Relaxed crystal structures

ThN (Fm-3m), no spin, relaxed in r2SCAN:
{"group": "Fm-3m", "cell": {"a": 5.169}, "sites": [["Th", "4a", 0, 0, 0], ["N", "4b", 0.5, 0.5, 0.5]]}
